Relaxed point defects in CuSi2GaP4 (I-42m)

Each is one defect in a periodic cell, named by the atoms that it adds and removes. Nearby atoms may have rearranged, and its site needn't be the most stable one. Unless it was free, the lattice is the bulk crystal's, which may come from another functional.

Cu in place of one Si atom (Cu7Ga6P24Si11, charge -3), relaxed in r2SCAN:
48
Lattice="2.6203 -7.8608 -5.3512 2.6203 7.8608 -5.3512 7.8608 -2.6203 5.3512" pbc="T T T"
Si 5.246 -2.641 -8.031
P 3.904 -3.908 -6.672
P 6.585 -1.351 -6.715
P 3.87 1.347 -6.726
Ga 5.164 0.002 -5.408
Cu 2.625 7.822 -5.355
Ga 5.218 -5.316 -5.296
Cu 7.85 -2.627 -5.349
P 3.878 -6.626 -3.986
P 6.571 -3.894 -3.986
P 11.817 -3.908 -3.987
P 3.908 -1.36 -3.984
P 9.143 -1.344 -4.01
P 6.587 1.341 -4.042
P 3.912 3.897 -4.039
Si 5.214 -7.844 -2.742
Cu 2.621 -5.239 -2.682
Si 7.833 -5.248 -2.661
Si 2.631 -0.013 -2.673
Si 7.879 0.015 -2.698
Si 5.252 2.617 -2.714
Si 5.221 -2.637 -2.605
Si 10.491 -2.599 -2.619
P 6.487 -6.527 -1.362
P 3.986 -3.969 -1.374
P 9.201 -3.981 -1.364
P 1.277 -1.281 -1.358
P 6.544 -1.245 -1.362
P 3.986 1.285 -1.363
P 9.225 1.292 -1.374
P 6.511 3.967 -1.352
P 9.196 -9.205 -1.303
Ga 2.7 -2.625 -0.057
Ga 7.867 -7.781 0.035
Cu 5.259 -5.216 -0.001
Cu 10.475 -5.227 -0.003
Ga 7.862 -2.624 -0.01
Cu 5.25 -0.005 -0.001
Cu 10.454 -0.016 -0.003
Ga 7.867 2.606 -0.007
P 9.206 -6.492 1.366
P 6.511 -3.952 1.367
P 3.975 -1.277 1.372
P 9.196 -1.268 1.373
P 6.511 1.266 1.367
Si 7.905 -5.241 2.605
Si 5.252 -2.606 2.685
Si 7.855 -0.012 2.713

Cu in place of one Si atom (Cu7Ga6P24Si11, charge -2, atomic moments summing to 0.7 μB), relaxed in r2SCAN:
48
Lattice="2.6203 -7.8608 -5.3512 2.6203 7.8608 -5.3512 7.8608 -2.6203 5.3512" pbc="T T T"
Si 5.248 -2.635 -8.031
Cu 5.237 2.622 -8.023
P 3.906 -3.905 -6.679
P 6.585 -1.355 -6.709
P 3.868 1.331 -6.741
Cu 7.853 -2.629 -5.352
Ga 5.164 -0.006 -5.402
Cu 2.626 7.835 -5.35
Ga 5.222 -5.307 -5.301
P 3.885 -6.63 -3.984
P 6.578 -3.896 -3.993
P 11.815 -3.904 -3.99
P 3.906 -1.368 -3.985
P 9.135 -1.344 -4.013
P 6.576 1.339 -4.039
P 3.914 3.896 -4.034
Si 5.22 -7.854 -2.723
Si 7.835 -5.252 -2.67
Si 2.64 -0.011 -2.67
Si 7.872 0.014 -2.702
Si 5.254 2.618 -2.704
Si 5.244 -2.625 -2.621
Si 10.47 -2.612 -2.628
P 6.485 -6.523 -1.363
P 3.991 -3.961 -1.394
P 9.192 -3.996 -1.354
P 6.544 -1.243 -1.354
P 3.986 1.285 -1.358
P 9.227 1.284 -1.378
P 6.514 3.97 -1.352
P 9.197 -9.202 -1.309
P 1.285 -1.272 -1.347
Ga 7.861 -7.784 0.039
Cu 5.251 -5.224 -0.004
Cu 10.476 -5.238 -0.002
Ga 2.699 -2.631 -0.039
Ga 7.862 -2.624 -0.006
Cu 5.251 0 -0.001
Cu 10.466 -0.01 -0.004
Ga 7.869 2.606 -0.007
P 9.2 -6.483 1.37
P 6.494 -3.944 1.357
P 3.976 -1.268 1.367
P 9.211 -1.279 1.367
P 6.517 1.264 1.364
Si 7.886 -5.23 2.622
Si 5.244 -2.599 2.688
Si 7.865 -0.01 2.701

Ga in place of one P atom (Cu6Ga7P23Si12, charge -2), loosely relaxed in r2SCAN:
48
Lattice="2.6203 -7.8608 -5.3512 2.6203 7.8608 -5.3512 7.8608 -2.6203 5.3512" pbc="T T T"
Si 7.836 -0.026 -8.053
Si 5.233 2.601 -8.053
Si 5.249 -2.599 -8.016
P 3.92 -3.866 -6.713
P 6.619 -1.382 -6.665
P 3.878 1.381 -6.661
Ga 5.181 -5.301 -5.35
Ga 5.257 0.005 -5.378
Cu 7.877 -2.655 -5.313
Cu 2.63 -2.616 -5.341
Ga 3.776 -6.714 -4.104
P 6.585 -3.914 -3.979
P 11.802 -3.905 -3.987
P 3.911 -1.336 -4.002
P 9.154 -1.344 -3.997
P 6.615 1.367 -4.024
P 3.902 3.926 -4.017
Si 7.838 -5.257 -2.656
Si 5.254 -2.623 -2.667
Si 2.653 0.026 -2.674
Si 7.883 0.016 -2.684
Si 5.265 2.645 -2.701
Si 10.496 -2.604 -2.645
P 9.201 -9.198 -1.358
P 1.286 -1.262 -1.37
P 6.528 -1.244 -1.354
P 4.001 1.315 -1.375
P 9.225 1.301 -1.353
P 6.538 3.978 -1.354
P 6.53 -6.522 -1.336
P 9.221 -3.966 -1.35
P 3.969 -3.935 -1.346
Cu 10.301 5.062 -0.154
Ga 7.883 -7.833 0.005
Cu 5.261 -5.215 -0.021
Ga 2.648 -2.585 -0.013
Ga 7.876 -2.603 -0.014
Cu 5.221 -0.007 -0.01
Cu 10.463 0.022 0.027
Ga 7.845 2.602 0.012
P 6.528 -3.948 1.342
P 9.199 -6.497 1.376
P 3.98 -1.29 1.374
P 9.202 -1.253 1.366
P 6.488 1.252 1.355
Si 7.88 -5.2 2.661
Si 5.271 -2.608 2.665
Si 7.864 0.021 2.692

Ga in place of one P atom (Cu6Ga7P23Si12, charge -1, atomic moments summing to 0.5 μB), loosely relaxed in r2SCAN:
48
Lattice="2.6203 -7.8608 -5.3512 2.6203 7.8608 -5.3512 7.8608 -2.6203 5.3512" pbc="T T T"
Si 5.268 -2.593 -8.011
Si 7.878 -0.054 -8.02
Si 5.189 2.627 -8.022
P 3.908 -3.855 -6.73
P 6.628 -1.392 -6.645
P 3.857 1.376 -6.637
Ga 5.174 -5.306 -5.428
Ga 5.257 0.001 -5.373
Cu 7.87 -2.675 -5.295
Ga 3.829 -6.663 -4.042
P 6.555 -3.947 -4.004
P 11.849 -3.853 -3.975
P 9.14 -1.352 -3.989
P 3.903 -1.349 -4.019
P 6.612 1.358 -4.017
P 3.906 3.924 -4.008
Si 7.836 -5.259 -2.67
Si 5.238 -2.642 -2.686
Si 2.654 0.023 -2.697
Si 7.869 0.009 -2.676
Si 5.27 2.639 -2.699
Si 10.486 -2.598 -2.635
P 9.197 -9.166 -1.369
P 1.314 -1.269 -1.376
P 6.511 -1.268 -1.357
P 4.006 1.298 -1.388
P 6.536 3.987 -1.352
P 6.52 -6.528 -1.331
P 3.956 -3.959 -1.341
P 9.204 -3.977 -1.348
P 9.222 1.294 -1.344
Cu 10.336 5.102 -0.179
Ga 7.862 -7.841 0.019
Cu 5.253 -5.226 -0.013
Cu 10.479 -5.246 0
Ga 2.655 -2.596 0
Ga 7.865 -2.611 -0.011
Cu 5.239 0.004 -0.012
Cu 10.458 0.03 0.043
Ga 7.875 2.641 0.003
P 6.522 -3.959 1.349
P 6.509 1.283 1.334
P 9.187 -6.49 1.37
P 4.003 -1.287 1.365
P 9.196 -1.258 1.359
Si 7.871 -5.215 2.664
Si 5.265 -2.61 2.662
Si 7.867 0.036 2.668

Ga in place of one Cu atom (Cu5Ga7P24Si12, charge +2), loosely relaxed in r2SCAN:
48
Lattice="2.6203 -7.8608 -5.3512 2.6203 7.8608 -5.3512 7.8608 -2.6203 5.3512" pbc="T T T"
Si 5.282 -2.636 -8.012
Si 7.893 -0.027 -7.994
Si 5.203 2.65 -7.997
P 3.893 -3.865 -6.695
P 6.592 -1.347 -6.689
P 3.886 1.351 -6.693
Ga 5.279 -5.204 -5.4
Cu 7.853 -2.63 -5.354
Ga 5.232 -0.002 -5.35
Cu 7.852 2.61 -5.352
Ga 13.098 -2.618 -5.347
Ga 10.445 0.029 -5.314
Ga 5.272 5.202 -5.313
P 3.945 -6.534 -3.971
P 6.585 -3.887 -3.999
P 11.766 -3.942 -3.974
P 3.882 -1.354 -4.006
P 9.108 -1.35 -4.013
P 6.584 1.344 -4.01
P 3.888 3.874 -4.006
Si 7.865 -5.232 -2.683
Si 5.238 -2.612 -2.676
Si 10.442 -2.58 -2.656
Si 2.651 0.035 -2.701
Si 7.837 -0.008 -2.682
Si 5.249 2.611 -2.684
Si 10.435 2.599 -2.697
Si 7.841 5.199 -2.7
P 9.169 -9.155 -1.383
P 1.319 -1.314 -1.375
P 9.205 1.247 -1.353
P 6.515 -6.497 -1.346
P 3.976 -3.974 -1.346
P 9.213 -3.971 -1.346
P 6.504 -1.272 -1.342
P 3.985 1.269 -1.342
P 6.498 3.972 -1.347
Ga 7.824 2.577 -0.056
Cu 10.477 -5.236 -0.003
Ga 7.86 -2.618 -0.016
Cu 5.241 -0.005 -0.001
Cu 10.478 -0.001 -0.004
P 9.208 -6.491 1.346
P 6.509 -3.973 1.332
P 9.211 -1.271 1.338
P 6.504 1.264 1.344
P 3.985 -1.269 1.35
Si 7.906 0.036 2.642

Si in place of one Cu atom (Cu5Ga6P24Si13, charge +3), loosely relaxed in r2SCAN:
48
Lattice="2.6203 -7.8608 -5.3512 2.6203 7.8608 -5.3512 7.8608 -2.6203 5.3512" pbc="T T T"
Si 5.315 -2.631 -8.026
Si 7.899 -0.052 -8
Si 5.17 2.657 -7.997
P 3.902 -3.832 -6.704
P 6.588 -1.343 -6.688
P 3.877 1.346 -6.696
Ga 5.292 -5.186 -5.432
Cu 7.832 -2.645 -5.358
Cu 7.851 2.607 -5.355
Si 2.626 -7.854 -5.344
Ga 5.221 -0.002 -5.343
Ga 10.421 0.041 -5.289
Ga 5.287 5.191 -5.29
P 3.924 -6.548 -4.015
P 6.572 -3.896 -3.993
P 11.793 -3.909 -4.02
P 3.868 -1.357 -3.993
P 9.082 -1.357 -4.024
P 6.582 1.342 -4.014
P 3.894 3.86 -4.009
Si 7.869 -5.23 -2.685
Si 5.234 -2.611 -2.672
Si 10.427 -2.557 -2.667
Si 7.819 -0.017 -2.687
Si 2.662 0.059 -2.694
Si 5.255 2.602 -2.686
Si 10.403 2.592 -2.688
Si 7.848 5.17 -2.685
P 6.51 -6.497 -1.363
P 3.971 -3.981 -1.359
P 9.223 -3.972 -1.359
P 9.195 1.227 -1.354
P 9.204 -9.171 -1.333
P 1.298 -1.285 -1.332
P 6.5 -1.277 -1.338
P 4.001 1.267 -1.332
P 6.487 3.964 -1.34
Ga 7.824 2.566 -0.074
Cu 10.474 -5.233 -0.004
Ga 7.867 -2.617 -0.023
Cu 5.258 0 0.008
Cu 10.478 -0.002 -0.005
P 6.51 -3.976 1.329
P 9.217 -1.271 1.341
P 9.2 -6.468 1.35
P 4.018 -1.275 1.361
P 6.517 1.264 1.358
Si 7.941 0.05 2.646

Si in place of one Ga atom (Cu16Ga15P64Si33, charge +1), relaxed in r2SCAN:
128
Lattice="10.4811 10.4811 0 -10.4811 10.4811 0 0 10.4811 10.7023" pbc="T T T"
Ga -2.612 2.616 0.002
Ga 2.626 2.626 0.001
Cu -5.237 5.239 -0.001
Cu 5.244 5.245 0
Ga -7.862 7.864 -0.001
Ga -2.615 7.863 0.007
Ga 2.625 7.863 0.003
Cu -5.238 10.474 -0.001
Cu 5.245 10.49 0
Ga -2.62 13.107 0.006
Ga 2.619 13.097 0.005
Cu 0.01 15.723 0
Ga -2.62 18.342 0.002
Cu 0.007 20.962 0.009
P -3.97 6.513 1.348
P 1.27 6.517 1.343
P -1.265 9.22 1.344
P 3.976 9.22 1.343
P -3.972 11.757 1.345
P 1.265 11.752 1.344
P -6.506 14.462 1.345
P -1.265 14.461 1.345
P 3.975 14.457 1.345
P -3.97 16.999 1.348
P -1.266 3.969 1.359
P -6.516 9.216 1.359
P -9.208 11.758 1.356
P 6.523 11.756 1.363
P 1.272 17.007 1.362
P -1.265 19.699 1.353
Si -2.614 5.25 2.681
Si 2.629 5.256 2.67
Si -5.234 7.869 2.682
Si 0.007 7.871 2.673
Si 5.241 7.867 2.674
Si -7.847 10.514 2.686
Si -2.615 10.492 2.671
Si 2.62 10.483 2.671
Si -10.451 13.118 2.688
Si -5.233 13.115 2.671
Si -0.003 13.105 2.673
Si 5.241 13.106 2.682
Si -2.62 15.726 2.672
Si 2.623 15.724 2.68
Si -0.024 18.342 2.689
Si -2.621 20.942 2.689
P -1.344 6.604 4.004
P -3.879 9.14 4.003
P 1.353 9.139 4.007
P -6.573 11.845 4.01
P -1.347 11.835 4.007
P 3.886 11.834 4.004
P -9.121 14.396 4.01
P -3.887 14.381 4.003
P 1.353 14.37 4.003
P 6.6 14.374 4.01
P -6.584 17.079 4.004
P -1.351 17.064 4.014
P 3.889 17.083 4.01
P -3.898 19.614 4.016
P 1.321 19.653 4.057
P -1.315 22.289 4.057
Cu 2.623 7.86 5.348
Cu -2.618 13.103 5.348
Ga -5.239 15.721 5.35
Cu 2.607 23.57 5.345
Ga 0.002 5.256 5.355
Cu -2.617 7.861 5.352
Ga -5.222 10.483 5.352
Ga 0.002 10.481 5.355
Ga 5.227 10.482 5.355
Cu 2.624 13.101 5.353
Ga 0.003 15.705 5.354
Ga 5.242 15.722 5.361
Cu -2.603 18.354 5.351
Cu 2.612 18.356 5.353
Si 0.002 20.964 5.354
Cu -2.607 23.57 5.354
P -1.318 19.652 6.649
P 1.322 22.289 6.649
P -1.352 9.136 6.7
P -3.879 11.836 6.7
P 1.354 11.837 6.698
P -6.599 14.367 6.695
P -1.35 14.369 6.703
P 3.888 14.377 6.703
P -9.129 17.086 6.7
P -3.881 17.085 6.695
P 1.359 17.067 6.691
P 6.594 17.081 6.7
P -6.599 19.617 6.702
P 3.904 19.613 6.69
P -3.902 22.326 6.694
P -1.359 24.872 6.694
Si -0.002 7.87 8.03
Si -2.615 10.485 8.034
Si 2.621 10.493 8.032
Si -5.235 13.106 8.021
Si 0.009 13.106 8.03
Si 5.238 13.115 8.033
Si -7.86 15.73 8.022
Si -2.618 15.725 8.024
Si 2.626 15.727 8.032
Si 7.857 15.735 8.033
Si -5.242 18.349 8.022
Si 0.029 18.342 8.014
Si 5.248 18.346 8.031
Si 2.63 20.944 8.015
Si -2.628 20.996 8.018
Si -0.025 23.599 8.016
P -1.268 17.01 9.344
P -3.958 19.695 9.346
P 1.272 19.699 9.349
P 3.964 22.24 9.345
P 1.275 24.928 9.346
P -1.26 11.755 9.361
P -3.966 14.453 9.36
P 1.274 14.46 9.36
P -6.508 16.997 9.358
P 3.974 17.001 9.359
P -9.209 19.7 9.359
P 6.513 19.699 9.361
P -6.506 22.241 9.36
P -1.269 22.242 9.35
P -3.968 24.94 9.361
P -1.267 27.48 9.361
Cu -0.004 15.724 10.701
Cu 0 20.963 10.692

Ga in place of one Si atom (Cu16Ga17P64Si31, charge -1), relaxed in r2SCAN:
128
Lattice="10.4811 10.4811 0 -10.4811 10.4811 0 0 10.4811 10.7023" pbc="T T T"
Ga -2.621 2.648 0.019
Ga -7.862 7.863 0.001
Ga -2.625 7.856 0
Ga 2.615 7.856 0.009
Cu 5.241 10.485 0
Ga -7.863 13.067 0.02
Cu -5.246 15.71 0.001
Ga -2.622 18.339 0.009
P -1.306 4.031 1.316
P -3.99 6.528 1.346
P -6.497 9.202 1.348
P -1.271 9.215 1.345
P 3.971 9.218 1.344
P -9.178 11.698 1.319
P -3.974 11.757 1.349
P 1.269 11.757 1.344
P -1.273 14.452 1.345
P 3.968 14.453 1.344
P -3.978 16.99 1.346
P 1.267 16.995 1.345
P 1.273 6.512 1.355
P 6.515 11.754 1.353
P -6.521 14.455 1.354
P -1.279 19.696 1.354
Si -2.629 5.25 2.643
Si -7.855 10.477 2.646
Si -5.243 7.864 2.675
Si -0.004 7.857 2.676
Si 5.238 7.865 2.678
Si -2.623 10.483 2.675
Si 2.618 10.483 2.675
Si -5.251 13.106 2.678
Si -0.002 13.104 2.677
Si 5.244 13.104 2.677
Ga 10.478 13.103 2.679
Si -7.858 15.732 2.708
Si -2.624 15.724 2.676
Si 2.619 15.725 2.674
Si -0.002 18.35 2.677
Si -2.63 20.956 2.706
P -1.352 6.585 3.999
P -3.888 9.13 4.007
P 1.347 9.134 4.005
P -6.595 11.827 3.999
P -1.352 11.833 4.007
P 3.887 11.834 4.006
P -9.073 14.407 4.036
P -3.891 14.374 4.007
P 1.348 14.375 4.006
P 6.594 14.379 3.996
P -6.58 17.092 4.005
P -1.352 17.073 4.006
P 3.885 17.076 4.006
P -3.904 19.598 4.006
P 1.349 19.621 4
P -1.411 22.276 4.037
Ga -5.245 10.479 5.343
Ga -10.452 15.718 5.334
Ga 5.241 15.713 5.341
Ga -0.03 20.961 5.335
Cu -2.615 7.854 5.351
Cu 2.62 7.865 5.356
Ga 0 10.477 5.358
Cu -7.834 13.096 5.367
Cu -2.621 13.098 5.355
Cu 2.618 13.099 5.355
Cu 7.838 13.106 5.362
Ga -5.246 15.723 5.352
Ga -0.003 15.719 5.357
Cu -2.623 18.336 5.355
Cu 2.61 18.339 5.351
Ga -5.237 20.96 5.352
P -1.355 9.136 6.704
P -3.894 11.83 6.699
P 1.345 11.837 6.704
P -6.582 14.374 6.71
P -1.349 14.371 6.704
P 3.889 14.378 6.7
P -9.136 17.081 6.702
P -3.891 17.072 6.703
P 1.349 17.071 6.706
P 6.588 17.072 6.693
P -6.593 19.621 6.703
P -1.348 19.612 6.7
P 3.888 19.614 6.695
P -3.897 22.32 6.703
P 1.346 22.312 6.682
P -1.347 24.861 6.68
Si 0.003 7.863 8.027
Si 2.616 10.485 8.035
Si -5.239 13.108 8.029
Si -0.003 13.103 8.045
Si 5.236 13.096 8.027
Si -7.867 15.724 8.023
Si -2.622 15.722 8.033
Si 2.614 15.715 8.04
Si 7.865 15.721 8.018
Si -5.242 18.347 8.028
Si -0.008 18.347 8.026
Si 5.237 18.341 8.026
Si -2.619 20.968 8.022
Si 2.611 20.967 8.019
Si 7.861 20.971 8.039
Si -0.002 23.587 8.008
P -1.269 17.004 9.348
P 3.968 22.233 9.35
P -3.972 24.934 9.35
P -1.277 11.758 9.374
P 1.27 14.446 9.377
P -3.978 14.451 9.355
P -6.517 16.995 9.352
P 3.968 16.994 9.361
P -9.219 19.687 9.352
P -3.968 19.698 9.353
P 1.27 19.692 9.356
P 6.506 19.692 9.359
P -6.507 22.237 9.354
P -1.267 22.241 9.35
P 1.263 24.932 9.351
P -1.275 27.478 9.355
Cu 0.004 15.745 10.689
Cu -5.238 20.959 10.701
Cu -0.001 20.962 10.699
Ga -2.625 23.578 10.697
Ga 2.62 23.581 10.695
Cu -0.004 26.199 10.7
Cu 5.233 26.204 10.698
Cu -0.008 31.418 10.693
